Relaxed structures from a DFT study of interstitial Si near the interface of SiO2 on Si3N4

They can include metastable forms and reference structures, such as a clean host or a free molecule. Learned potentials proposed many of the starting structures, and made any amorphous part.

A periodic cell (H11N81O75Si98), relaxed in r2SCAN:
265
Lattice="11.3 0 0 0 11.3 0 0.0291 0.0511 25.4063" pbc="T T T"
O 6.275 10.068 0.165
O 10.452 10.566 0.163
Si 6.84 8.553 0.296
Si 3.158 9.664 0.339
O 9.01 5.816 0.412
N 1.763 6.467 0.404
N 10.666 7.81 0.388
Si 9.553 2.17 0.653
O 4.909 5.878 0.752
N 4.159 8.321 0.86
N 1.626 9.219 0.878
Si 6.063 4.775 0.984
Si 1.143 2.042 1.078
N 8.149 2.963 1.092
N 3.71 11.084 1.101
O 10.915 3.063 1.205
Si 3.441 3.852 1.291
Si 5.429 10.827 1.272
N 6.153 0.981 1.517
Si 9.971 6.637 1.457
O 2.594 2.489 1.557
N 5.047 3.484 1.639
N 9.215 0.798 1.744
Si 10.603 10.997 1.757
N 6.606 7.887 1.889
Si 7.675 1.48 1.955
Si 1.518 6.158 2.048
N 0.611 0.863 2.108
N 11.188 5.545 2.08
N 7.076 5.205 2.308
N 2.663 4.921 2.359
Si 5.011 8.357 2.421
Si 5.434 2.106 2.637
Si 7.899 3.774 2.61
Si 1.167 9.205 2.578
Si 10.851 4.022 2.692
N 10.911 9.744 2.727
N 5.172 10.01 2.816
Si 3.708 10.964 2.896
Si 7.417 6.786 2.951
N 9.13 7.066 2.957
N 1.43 7.539 3.144
N 7.005 2.454 3.299
N 9.361 3.753 3.448
N 0.838 3.258 3.507
N 2.344 10.141 3.524
N 4.246 1.246 3.598
H 3.66 6.826 3.564
H 9.71 1.101 3.667
Si 0.689 1.537 3.758
N 4.444 7.434 3.764
Si 2.232 4.204 3.855
N 10.423 1.174 4.383
H 10.709 8.745 4.397
Si 9.976 7.521 4.472
N 6.891 6.818 4.606
N 2.262 5.611 4.761
Si 1.35 6.993 4.831
N 1.916 1.093 4.899
N 3.288 3.491 5
Si 3.481 1.837 5.088
Si 1.908 10.654 5.126
H 7.41 1.999 5.183
Si 9.165 3.491 5.173
N 11.092 6.383 5.162
Si 5.311 7.052 5.207
N 0.355 10.355 5.718
Si 10.275 0.227 5.761
N 10.7 3.604 5.841
N 8.784 5.062 5.785
N 8.096 2.334 5.856
N 9.024 7.75 5.917
H 0.136 2.963 6.048
Si 3.225 4.96 5.967
Si 7.907 6.47 5.957
N 4.79 5.602 6.086
N 3.146 10.141 6.237
Si 10.465 5.245 6.306
N 2.025 7.721 6.255
N 8.92 10.62 6.29
N 5.188 8.235 6.522
H 5.606 10.669 6.453
N 4.186 1.534 6.65
Si 3.488 8.523 6.81
Si 9.227 9.035 6.972
Si 4.325 11.144 6.968
N 10.753 0.882 7.247
N 2.271 5.2 7.412
N 7.006 6.471 7.414
Si 0.354 10.646 7.406
Si 7.51 2.484 7.474
Si 5.778 5.23 7.478
N 6.092 3.518 7.583
Si 1.916 6.84 7.796
Si 7.999 10.913 7.77
N 6.815 0.889 7.924
Si 6.41 8.086 7.856
N 7.722 9.18 7.884
N 10.747 9.285 7.985
Si 4.689 2.55 8.06
N 1.623 0.251 8.151
N 0.559 3.241 8.252
Si 10.28 4.084 8.301
Si 0.513 1.557 8.372
N 8.975 2.874 8.418
N 3.278 7.709 8.365
Si 1.962 4.091 8.663
N 4.238 10.878 8.702
N 3.264 3.083 8.854
N 4.927 5.498 8.922
N 0.652 6.98 8.996
Si 5.689 0.403 9.244
N 8.922 11.288 9.166
Si 0.257 8.63 9.331
Si 2.608 11.011 9.429
Si 9.42 1.608 9.546
Si 4.381 7.012 9.487
N 5.706 8.128 9.486
N 5.121 1.898 9.7
H 5.346 4.969 9.681
N 10.232 4.922 9.801
N 1.714 9.586 9.869
N 11.103 1.364 9.951
N 1.756 4.851 10.21
Si 0.309 5.794 10.288
N 6.519 10.693 10.298
Si 3.593 2.334 10.412
H 9.657 4.541 10.541
N 2.435 1.035 10.67
Si 8.097 11.275 10.655
Si 5.944 9.166 10.837
N 10.934 8.718 10.924
N 8.465 1.691 10.96
N 3.916 6.533 11.076
H 8.837 7.06 11.134
Si 0.671 0.925 11.351
Si 2.982 5.063 11.383
Si 1.207 9.263 11.478
N 3.72 3.513 11.715
Si 10.019 7.578 11.825
N 11.238 6.311 11.918
O 7.119 8.803 11.938
N 4.539 9.222 11.908
N 8.751 10.853 12.21
Si 3.817 7.7 12.334
N 0.969 10.737 12.271
N 2.092 8.082 12.426
Si 9.117 1.265 12.471
N 10.82 1.679 12.579
O 2.301 5.467 12.818
O 5.646 4.806 12.939
Si 1.229 6.675 12.983
Si 7.499 10.018 12.995
N 6.139 11.134 13.032
Si 4.576 3.593 13.257
Si 4.664 10.305 13.304
N 9.667 8.23 13.369
O 3.304 11.176 13.506
O 5.458 2.306 13.604
H 10.261 9.024 13.588
O 8.088 1.717 13.67
N 4.691 7.115 13.782
Si 1.738 10.811 13.789
Si 6.046 6.026 13.93
O 7.491 6.825 13.921
Si 6.559 1.212 13.961
Si 0.153 1.958 14.12
O 1.24 3.145 14.175
Si 8.447 8.02 14.545
O 0.954 0.636 14.611
O 3.65 3.794 14.622
O 0.91 6.939 14.559
O 1.551 9.501 14.693
N 7.623 9.531 14.653
N 4.899 9.615 14.896
O 10.297 2.256 15.191
O 6.23 5.211 15.333
Si 4.567 7.992 15.267
Si 2.289 3.344 15.409
O 6.441 0.606 15.479
Si 1.582 8.101 15.485
Si 6.33 10.266 15.631
O 3.102 7.73 15.881
O 9.125 7.841 15.999
O 2.459 1.926 16.241
O 1.565 4.417 16.442
O 5.681 7.454 16.352
Si 6.368 6.014 16.726
Si 10.268 2.055 16.788
O 10.534 5.843 16.803
O 0.834 8.3 16.892
O 8.772 1.618 17.149
O 0.106 1.016 17.249
Si 9.334 6.831 17.238
O 6.178 10.02 17.24
O 7.864 6.126 17.345
Si 1.713 0.953 17.363
Si 0.246 4.721 17.38
O 10.615 3.421 17.546
O 1.988 10.631 17.492
O 5.511 5.168 17.766
Si 1.221 9.317 18.107
O 4.706 2.834 18.419
Si 8.003 1.821 18.546
O 7.31 3.287 18.633
Si 5.846 10.815 18.619
O 6.854 0.743 18.706
O 2.271 1.632 18.73
O 9.708 7.534 18.664
O 11.085 9.77 18.72
O 4.391 0.209 18.781
Si 5.831 3.95 18.763
O 0.643 5.162 18.87
Si 3.83 1.687 19.155
O 2.087 8.455 19.205
Si 9.997 8.881 19.536
O 9.091 1.477 19.689
O 8.566 9.58 19.799
O 6.037 9.862 19.923
O 5.741 4.655 20.207
O 3.827 6.6 20.222
Si 0.715 5.024 20.475
Si 2.49 7.509 20.48
O 3.879 2.135 20.71
O 1.79 3.844 20.758
O 1.297 6.481 20.929
Si 7.36 9.856 20.863
O 10.657 8.769 21.022
Si 4.822 5.643 21.098
Si 8.958 1.001 21.232
O 10.58 4.625 21.2
O 7.646 0.049 21.484
Si 3.093 3.278 21.537
O 10.212 0.074 21.66
O 2.853 8.488 21.729
O 8.899 2.447 21.981
O 3.96 4.577 21.975
O 5.786 6.545 22.006
O 7.229 8.741 22.034
Si 10.808 9.948 22.152
Si 9.975 3.613 22.36
O 1.072 10.267 22.46
O 11.247 2.748 22.828
O 2.609 2.531 22.874
Si 6.796 7.424 22.902
Si 2.149 9.182 22.996
O 8.112 6.552 23.309
O 10.033 9.349 23.433
Si 1.296 3.056 23.619
O 9.309 4.354 23.648
O 1.339 4.723 23.714
O 1.24 8.091 23.794
O 3.602 6.577 23.995
O 3.201 9.769 24.093
Si 8.33 5.388 24.43
N 6.075 7.749 24.423
Si 2.457 5.551 24.581
H 9.858 1.835 24.687
O 1.169 2.076 24.904
O 6.883 4.801 24.938
Si 9.906 9.2 25.036
Si 4.645 7.16 25.129
O 3.24 4.251 25.151
Si 1.024 7.961 25.392
O 8.401 8.813 25.369

A periodic cell (H11N81O75Si98, charge +1, net moment 1 μB), relaxed in r2SCAN:
265
Lattice="11.3 0 0 0 11.3 0 0.0291 0.0511 25.4063" pbc="T T T"
O 6.291 10.125 0.16
O 8.978 5.901 0.349
N 1.753 6.458 0.327
Si 6.872 8.611 0.262
Si 3.215 9.721 0.299
O 10.491 10.621 0.263
N 10.709 7.889 0.395
Si 9.61 2.283 0.666
O 4.975 5.917 0.793
N 4.177 8.351 0.834
N 1.666 9.268 0.848
O 11.05 2.993 0.932
Si 6.103 4.787 1.046
Si 1.126 2.066 1.058
N 3.761 11.136 1.095
N 8.274 3.097 1.286
Si 3.457 3.847 1.342
Si 5.488 10.893 1.293
Si 9.99 6.646 1.354
N 6.234 1.031 1.609
O 2.516 2.572 1.716
N 5.067 3.511 1.726
N 9.247 0.883 1.825
Si 10.619 11.163 1.812
Si 1.509 6.138 1.95
N 6.634 7.96 1.866
Si 7.741 1.591 2.049
N 11.162 5.559 2.035
N 0.632 0.933 2.216
N 2.692 4.982 2.358
N 7.103 5.272 2.379
Si 5.029 8.395 2.393
H 10.272 9.077 2.546
Si 1.294 9.214 2.538
Si 5.483 2.146 2.723
Si 7.97 3.879 2.788
N 10.953 9.794 2.772
N 5.182 10.039 2.821
Si 7.421 6.876 2.938
N 9.147 7.185 2.853
Si 3.736 11.014 2.889
N 1.463 7.555 3.043
N 7.046 2.529 3.406
Si 10.86 4.711 3.484
H 3.835 6.698 3.452
N 2.341 10.2 3.498
N 4.275 1.261 3.639
N 4.49 7.425 3.722
H 9.652 1.419 3.837
Si 0.654 1.732 3.827
N 0.761 3.489 3.765
N 9.33 4.032 3.808
Si 2.305 4.258 3.86
Si 10.053 7.558 4.312
N 10.417 1.334 4.49
N 6.965 6.935 4.634
N 11.052 6.098 4.689
Si 1.373 7.001 4.705
N 2.344 5.669 4.767
N 1.905 1.167 4.904
N 3.361 3.527 4.985
Si 3.492 1.868 5.116
Si 1.875 10.723 5.098
H 7.424 2.237 5.207
Si 5.331 7.084 5.201
Si 9.1 3.741 5.508
N 0.313 10.386 5.669
Si 10.278 0.302 5.808
N 9.234 7.826 5.825
N 8.068 2.488 5.965
Si 3.274 4.978 5.984
Si 7.945 6.65 6.018
N 4.854 5.604 6.061
H 0.133 3.253 6.222
N 8.864 5.277 6.174
N 1.857 7.747 6.18
N 3.094 10.154 6.201
N 8.916 10.683 6.306
N 10.604 3.801 6.406
H 5.557 10.68 6.435
Si 10.604 5.711 6.451
N 5.104 8.26 6.492
N 4.168 1.547 6.687
Si 3.379 8.512 6.759
Si 9.274 9.096 6.958
Si 4.281 11.14 6.974
N 10.788 0.85 7.315
N 2.277 5.153 7.4
N 6.974 6.573 7.427
Si 0.375 10.6 7.379
Si 5.799 5.258 7.487
Si 7.467 2.445 7.573
N 6.1 3.531 7.672
Si 1.717 6.79 7.701
N 7.693 9.163 7.788
Si 7.967 10.896 7.785
Si 6.316 8.139 7.852
N 6.782 0.855 7.95
N 10.768 9.266 7.982
Si 4.7 2.543 8.116
N 1.655 0.141 8.161
Si 10.353 3.68 8.236
N 3.146 7.661 8.261
N 0.666 3.08 8.356
Si 0.574 1.416 8.476
N 8.962 2.697 8.489
Si 2.001 4.063 8.68
N 4.222 10.841 8.701
N 3.309 3.096 8.913
N 4.891 5.534 8.884
N 0.67 7.012 9.084
N 8.881 11.168 9.206
Si 5.659 0.355 9.27
Si 4.253 7.019 9.431
Si 0.261 8.637 9.374
N 10.276 4.868 9.455
N 5.576 8.159 9.456
Si 2.619 10.946 9.474
Si 9.41 1.456 9.625
N 5.116 1.849 9.742
H 5.262 5.004 9.666
H 9.335 5.138 9.718
N 1.716 9.552 9.931
N 11.088 1.218 10.006
N 1.697 4.798 10.205
Si 0.27 5.753 10.217
N 6.472 10.63 10.313
Si 3.587 2.297 10.452
N 2.418 0.998 10.675
Si 8.052 11.171 10.703
N 10.898 8.728 10.948
Si 5.85 9.127 10.858
N 8.436 1.579 11.005
N 3.829 6.505 11.037
H 8.806 7.074 11.017
Si 0.654 0.856 11.424
Si 2.922 5.019 11.386
Si 1.18 9.22 11.529
N 3.676 3.477 11.74
N 11.147 6.246 11.843
Si 9.968 7.554 11.785
O 7.028 8.73 11.942
N 4.448 9.186 11.925
Si 3.753 7.641 12.335
N 0.963 10.689 12.328
N 8.699 10.75 12.254
N 2.025 8.006 12.443
Si 9.079 1.166 12.524
N 10.781 1.599 12.625
O 2.215 5.407 12.807
O 5.617 4.742 12.937
Si 1.131 6.604 12.959
Si 7.424 9.929 13.021
N 6.083 11.065 13.049
Si 4.543 3.542 13.282
N 9.607 8.161 13.341
Si 4.601 10.254 13.338
H 10.168 8.987 13.532
O 5.42 2.245 13.618
O 3.264 11.153 13.564
O 8.047 1.625 13.712
N 4.657 7.052 13.758
Si 6.014 5.963 13.925
O 7.463 6.748 13.909
Si 1.705 10.761 13.859
Si 6.508 1.139 13.989
Si 0.119 1.901 14.163
O 1.232 3.064 14.18
O 0.807 6.874 14.535
Si 8.411 7.94 14.545
O 3.619 3.757 14.642
O 0.89 0.565 14.675
O 1.528 9.424 14.713
N 7.56 9.436 14.668
N 4.836 9.544 14.916
O 10.277 2.246 15.23
O 6.189 5.158 15.335
Si 4.51 7.912 15.255
Si 2.261 3.288 15.43
O 6.383 0.521 15.499
Si 1.522 8.006 15.476
Si 6.276 10.179 15.656
O 3.042 7.6 15.839
O 9.119 7.769 15.984
O 2.438 1.87 16.255
O 5.634 7.402 16.337
O 1.518 4.352 16.459
Si 6.327 5.97 16.724
Si 10.245 2.011 16.825
O 10.497 5.777 16.83
O 0.809 8.224 16.899
O 8.746 1.56 17.151
Si 9.302 6.779 17.246
O 0.082 0.968 17.277
O 7.822 6.094 17.344
O 6.153 9.943 17.265
Si 1.69 0.897 17.378
Si 0.213 4.665 17.417
O 1.966 10.573 17.481
O 10.586 3.365 17.609
O 5.461 5.142 17.767
Si 1.209 9.256 18.099
O 4.678 2.793 18.374
Si 7.967 1.79 18.538
O 7.272 3.254 18.591
Si 5.83 10.767 18.63
O 6.835 0.697 18.712
O 2.256 1.571 18.744
Si 5.796 3.911 18.742
O 9.674 7.495 18.669
O 11.08 9.714 18.722
O 4.374 0.158 18.766
O 0.616 5.131 18.901
Si 3.825 1.642 19.132
O 2.081 8.405 19.201
Si 9.982 8.841 19.536
O 9.053 1.498 19.694
O 8.561 9.563 19.788
O 6.028 9.84 19.954
O 5.732 4.608 20.196
O 3.831 6.555 20.202
Si 0.744 4.979 20.501
Si 2.504 7.469 20.473
O 3.93 2.11 20.678
O 1.832 3.803 20.731
Si 7.37 9.843 20.864
O 1.321 6.441 20.955
O 10.634 8.745 21.036
Si 4.826 5.607 21.085
Si 8.972 0.991 21.225
O 10.653 4.549 21.287
Si 3.132 3.238 21.509
O 7.676 11.324 21.501
O 10.255 0.075 21.587
O 2.899 8.46 21.711
O 8.951 2.407 22.023
O 3.976 4.546 21.982
O 5.769 6.537 21.994
O 7.261 8.72 22.034
Si 10.851 9.968 22.103
Si 10.036 3.546 22.44
O 1.125 10.275 22.374
O 2.658 2.447 22.818
Si 6.798 7.404 22.874
Si 2.198 9.208 22.944
O 11.268 2.664 22.992
O 8.084 6.484 23.264
O 10.11 9.462 23.454
Si 1.393 2.929 23.661
O 9.328 4.315 23.694
O 1.434 4.611 23.729
O 1.276 8.142 23.763
O 3.66 6.547 24.009
O 3.235 9.809 24.058
Si 8.314 5.353 24.407
N 6.115 7.768 24.415
Si 2.519 5.497 24.559
H 9.516 1.82 24.714
O 1.485 1.898 24.918
O 6.9 4.75 24.99
Si 9.946 9.288 25.036
Si 4.692 7.164 25.133
O 3.323 4.239 25.2
Si 1.067 7.991 25.347
O 8.441 8.901 25.369

A periodic cell (H11N81O75Si98, charge -1, net moment 1 μB), relaxed in r2SCAN:
265
Lattice="11.3 0 0 0 11.3 0 0.0291 0.0511 25.4063" pbc="T T T"
O 6.307 10.119 0.153
O 10.499 10.599 0.231
N 1.759 6.444 0.342
Si 6.879 8.604 0.286
Si 3.213 9.719 0.309
O 9.018 5.901 0.393
N 10.719 7.867 0.416
Si 9.619 2.261 0.617
O 4.963 5.938 0.8
N 4.195 8.367 0.847
N 1.669 9.266 0.845
O 11.053 2.986 0.893
Si 1.13 2.058 1.029
Si 6.1 4.823 1.052
N 3.76 11.139 1.079
N 8.252 3.071 1.169
Si 3.457 3.843 1.335
Si 5.483 10.894 1.27
Si 10.019 6.644 1.438
N 6.217 1.043 1.539
O 2.538 2.543 1.648
N 5.076 3.53 1.698
N 9.246 0.869 1.769
Si 10.626 11.139 1.786
N 6.66 7.963 1.891
Si 7.734 1.581 1.972
Si 1.536 6.132 1.982
N 11.191 5.544 2.088
N 0.644 0.908 2.163
N 2.702 4.956 2.36
N 7.135 5.286 2.362
Si 5.052 8.409 2.417
Si 1.299 9.195 2.546
Si 5.488 2.155 2.675
Si 7.981 3.858 2.682
H 10.248 9.086 2.747
N 10.969 9.798 2.764
N 5.2 10.067 2.804
N 9.213 7.186 2.938
Si 3.742 11.03 2.88
Si 7.485 6.889 2.974
N 1.525 7.543 3.022
N 7.054 2.525 3.324
Si 10.861 4.611 3.496
N 2.361 10.198 3.486
N 4.28 1.291 3.605
H 3.655 6.95 3.604
N 0.795 3.42 3.71
N 9.346 3.855 3.659
H 9.678 1.304 3.768
Si 0.676 1.681 3.793
N 4.511 7.471 3.755
Si 2.281 4.288 3.877
N 10.441 1.21 4.421
Si 10.231 7.476 4.477
N 6.977 6.976 4.641
N 2.271 5.726 4.758
N 10.983 5.84 4.791
Si 1.226 7.089 4.752
N 1.932 1.154 4.877
N 3.344 3.566 4.995
Si 3.494 1.901 5.093
Si 1.909 10.712 5.104
Si 5.353 7.115 5.223
H 7.268 1.933 5.279
Si 8.98 3.482 5.326
N 0.364 10.377 5.689
Si 10.295 0.239 5.79
N 7.998 2.241 5.91
Si 3.245 5.045 5.96
N 8.655 5.028 5.975
Si 7.948 6.534 5.998
N 9.298 7.633 5.97
H 11.262 2.908 6.133
N 4.84 5.639 6.063
N 10.45 3.493 6.185
N 3.141 10.144 6.182
N 1.923 7.726 6.264
N 8.959 10.578 6.292
H 5.617 10.719 6.273
Si 10.382 5.271 6.377
N 5.157 8.273 6.539
N 4.2 1.546 6.634
Si 3.429 8.527 6.803
Si 4.362 11.135 6.894
Si 9.313 9.006 6.993
N 10.768 0.84 7.297
N 2.288 5.194 7.403
N 7.005 6.527 7.423
Si 0.388 10.62 7.396
Si 5.812 5.235 7.469
Si 7.489 2.412 7.555
N 6.113 3.513 7.6
Si 1.869 6.82 7.789
N 7.755 9.13 7.843
Si 8.039 10.867 7.788
N 6.823 0.806 7.925
Si 6.384 8.107 7.876
N 10.796 9.262 7.984
N 1.651 0.196 8.149
Si 4.703 2.547 8.06
N 0.625 3.164 8.228
Si 10.31 3.879 8.231
N 3.244 7.69 8.34
Si 0.543 1.486 8.451
N 8.956 2.762 8.476
Si 1.988 4.065 8.648
N 4.285 10.8 8.606
N 3.307 3.095 8.866
N 4.935 5.506 8.894
N 0.632 6.96 9.005
Si 5.684 0.342 9.217
N 8.928 11.212 9.214
Si 0.29 8.615 9.352
Si 2.665 10.951 9.412
Si 4.347 6.998 9.471
N 5.665 8.125 9.492
Si 9.439 1.531 9.634
N 5.161 1.86 9.655
N 10.247 4.809 9.695
H 5.302 4.946 9.656
N 1.74 9.542 9.884
N 11.123 1.349 10.018
N 1.731 4.825 10.18
Si 0.267 5.737 10.243
N 6.481 10.646 10.311
Si 3.635 2.266 10.396
H 9.525 4.569 10.36
N 2.603 0.916 10.596
Si 8.058 11.216 10.686
N 10.92 8.73 10.922
Si 5.876 9.142 10.862
N 8.397 1.623 10.984
H 8.818 7.085 11.044
N 3.874 6.505 11.057
Si 2.943 5.02 11.362
Si 0.745 1.113 11.505
Si 1.181 9.305 11.495
N 3.702 3.48 11.696
Si 9.99 7.577 11.779
N 11.178 6.279 11.864
N 4.461 9.195 11.921
O 7.027 8.751 11.974
Si 3.752 7.664 12.326
N 0.938 10.767 12.287
N 8.651 10.805 12.261
N 2.037 8.06 12.432
Si 8.985 1.229 12.537
N 10.607 1.667 12.685
O 2.244 5.442 12.786
Si 1.163 6.647 12.946
O 5.605 4.739 12.968
Si 7.397 9.977 13.021
N 6.039 11.088 13.063
Si 4.491 3.556 13.267
N 9.612 8.197 13.336
Si 4.565 10.269 13.33
H 10.161 9.032 13.523
O 3.235 11.157 13.588
O 7.931 1.696 13.711
O 5.308 2.243 13.668
N 4.647 7.067 13.772
Si 1.648 10.828 13.816
Si 6 5.978 13.931
O 7.452 6.768 13.92
Si 6.428 1.164 14.003
Si 0.042 1.963 14.146
O 1.123 3.164 14.231
O 0.823 6.906 14.527
Si 8.405 7.974 14.523
O 3.555 3.804 14.624
O 0.86 0.641 14.658
O 1.448 9.492 14.703
N 7.55 9.468 14.67
N 4.824 9.562 14.919
O 10.241 2.289 15.281
Si 4.491 7.938 15.254
Si 2.206 3.336 15.422
O 6.183 5.187 15.352
Si 1.497 8.073 15.449
O 6.34 0.541 15.52
Si 6.26 10.198 15.65
O 3.015 7.674 15.836
O 9.105 7.791 15.973
O 2.414 1.915 16.25
O 5.591 7.424 16.366
O 1.511 4.39 16.506
Si 6.309 6.004 16.734
O 10.461 5.786 16.839
Si 10.241 2.035 16.855
O 0.79 8.258 16.89
O 8.749 1.565 17.199
Si 9.283 6.812 17.237
O 0.076 0.986 17.305
O 6.159 9.961 17.271
Si 1.683 0.925 17.359
Si 0.192 4.691 17.436
O 7.799 6.142 17.365
O 1.967 10.598 17.479
O 10.586 3.38 17.666
O 5.463 5.157 17.783
Si 1.205 9.28 18.087
O 4.697 2.8 18.367
Si 7.969 1.8 18.575
O 7.281 3.268 18.629
Si 5.833 10.777 18.634
O 6.83 0.714 18.749
O 2.264 1.588 18.732
O 9.663 7.534 18.659
O 11.084 9.743 18.73
O 4.376 0.169 18.775
Si 5.801 3.925 18.751
O 0.582 5.192 18.915
Si 3.829 1.658 19.121
O 2.077 8.422 19.194
Si 9.981 8.87 19.534
O 9.051 1.501 19.735
O 8.564 9.597 19.802
O 6.029 9.849 19.96
O 5.725 4.621 20.206
O 3.841 6.589 20.214
Si 0.73 5.013 20.508
Si 2.504 7.496 20.474
O 3.928 2.144 20.662
O 1.822 3.832 20.714
Si 7.367 9.856 20.878
O 1.328 6.465 20.967
O 10.634 8.756 21.032
Si 4.83 5.63 21.095
Si 8.963 1.001 21.266
O 10.639 4.582 21.294
Si 3.121 3.266 21.494
O 7.66 11.336 21.528
O 10.235 0.073 21.639
O 2.89 8.488 21.71
O 8.942 2.427 22.048
O 3.963 4.571 21.976
O 5.795 6.538 22.004
O 7.262 8.724 22.037
Si 10.838 9.956 22.131
O 1.11 10.271 22.401
Si 10.03 3.573 22.452
O 2.653 2.463 22.793
Si 6.813 7.412 22.899
O 11.275 2.689 22.961
Si 2.19 9.205 22.965
O 8.115 6.517 23.294
O 10.101 9.407 23.459
Si 1.394 2.944 23.65
O 9.335 4.342 23.708
O 1.443 4.624 23.718
O 1.279 8.127 23.777
O 3.66 6.564 24.01
O 3.24 9.803 24.061
Si 8.34 5.387 24.45
N 6.116 7.774 24.425
Si 2.523 5.507 24.569
H 9.573 1.784 24.665
O 1.475 1.89 24.879
O 6.9 4.816 24.99
Si 4.687 7.181 25.144
Si 9.956 9.249 25.052
O 3.334 4.246 25.186
Si 1.073 7.976 25.371
O 8.445 8.877 25.369
